Relaxed surfaces of BaAg5 (P6/mmm)

Miller indices refer to the conventional cell with roughly a = 5.8 Å, c = 4.6 Å. A slab's termination, or an adsorbate's site, needn't be the most stable one. Unless it was free, the lattice is the bulk crystal's, which may come from another functional.

A (10-11) slab (15 Ag and 3 Ba atoms), relaxed in RPBE with the first 12 atoms held:
18
Lattice="6.0272 0 0 3.0136 7.0283 0 0 0 25.7037" pbc="T T F"
Ag 3.014 1.561 6.781
Ag 3.014 4.373 7.256
Ba 6.027 3.079 8.207
Ag 4.552 6.586 8.436
Ag 7.502 6.586 8.436
Ag 3.014 1.86 9.563
Ag 3.014 4.728 10.145
Ag 6.027 0.567 10.728
Ag 1.507 2.789 11.893
Ag 4.52 2.789 11.893
Ba 6.027 6.303 11.893
Ag 3.014 5.011 13.058
Ag 6.027 0.94 13.597
Ag 6.027 3.779 14.278
Ag 4.59 6.112 15.216
Ag 7.465 6.112 15.216
Ba 3.014 2.54 15.484
Ag 6.027 1.238 16.439

A (10-11) slab with CO added as an adsorbate (15 Ag, 3 Ba, 1 C and 1 O atoms), relaxed in RPBE with the first 12 atoms held:
20
Lattice="6.0272 0 0 3.0136 7.0283 0 0 0 25.7037" pbc="T T F"
Ag 3.014 1.561 6.781
Ag 3.014 4.373 7.256
Ba 6.027 3.079 8.207
Ag 4.552 6.586 8.436
Ag 7.502 6.586 8.436
Ag 3.014 1.86 9.563
Ag 3.014 4.728 10.145
Ag 6.027 0.567 10.728
Ag 1.507 2.789 11.893
Ag 4.52 2.789 11.893
Ba 6.027 6.303 11.893
Ag 3.014 5.011 13.058
Ag 6.03 0.947 13.594
Ag 5.991 3.777 14.284
Ag 4.569 6.146 15.22
Ag 7.44 6.106 15.198
Ba 3.001 2.601 15.609
Ag 5.95 1.248 16.421
C 4.505 2.266 18.188
O 4.879 2.283 19.286

A (10-11) slab with CO added as an adsorbate (15 Ag, 3 Ba, 1 C and 1 O atoms), relaxed in RPBE with the first 12 atoms held:
20
Lattice="6.0272 0 0 3.0136 7.0283 0 0 0 25.7037" pbc="T T F"
Ag 6.027 1.177 6.731
Ba 3.014 2.493 7.721
Ag 4.596 6.048 7.956
Ag 7.459 6.048 7.956
Ag 6.027 3.725 8.93
Ag 6.027 0.851 9.563
Ag 3.014 5.011 10.145
Ag 1.507 2.789 11.311
Ag 4.52 2.789 11.311
Ba 6.027 6.303 11.311
Ag 6.027 0.567 12.476
Ag 3.014 4.728 13.058
Ag 3.008 1.819 13.64
Ag 7.5 6.564 14.745
Ag 4.524 6.569 14.767
Ba 6.023 3.093 14.908
Ag 3.004 4.303 15.902
Ag 2.967 1.482 16.437
C 2.784 1.155 18.606
O 2.147 1.374 19.54

A (10-11) slab with CO added as an adsorbate (15 Ag, 3 Ba, 1 C and 1 O atoms), relaxed in RPBE with the first 12 atoms held:
20
Lattice="6.0272 0 0 3.0136 7.0283 0 0 0 25.7037" pbc="T T F"
Ag 3.014 1.561 6.781
Ag 3.014 4.373 7.256
Ba 6.027 3.079 8.207
Ag 4.552 6.586 8.436
Ag 7.502 6.586 8.436
Ag 3.014 1.86 9.563
Ag 3.014 4.728 10.145
Ag 6.027 0.567 10.728
Ag 1.507 2.789 11.893
Ag 4.52 2.789 11.893
Ba 6.027 6.303 11.893
Ag 3.014 5.011 13.058
Ag 6.016 0.949 13.608
Ag 6.063 3.76 14.291
Ag 4.614 6.097 15.198
Ag 7.467 6.14 15.207
Ba 3.048 2.643 15.599
Ag 6.106 1.213 16.409
C 1.001 1.956 18.329
O 2.037 2.503 18.423
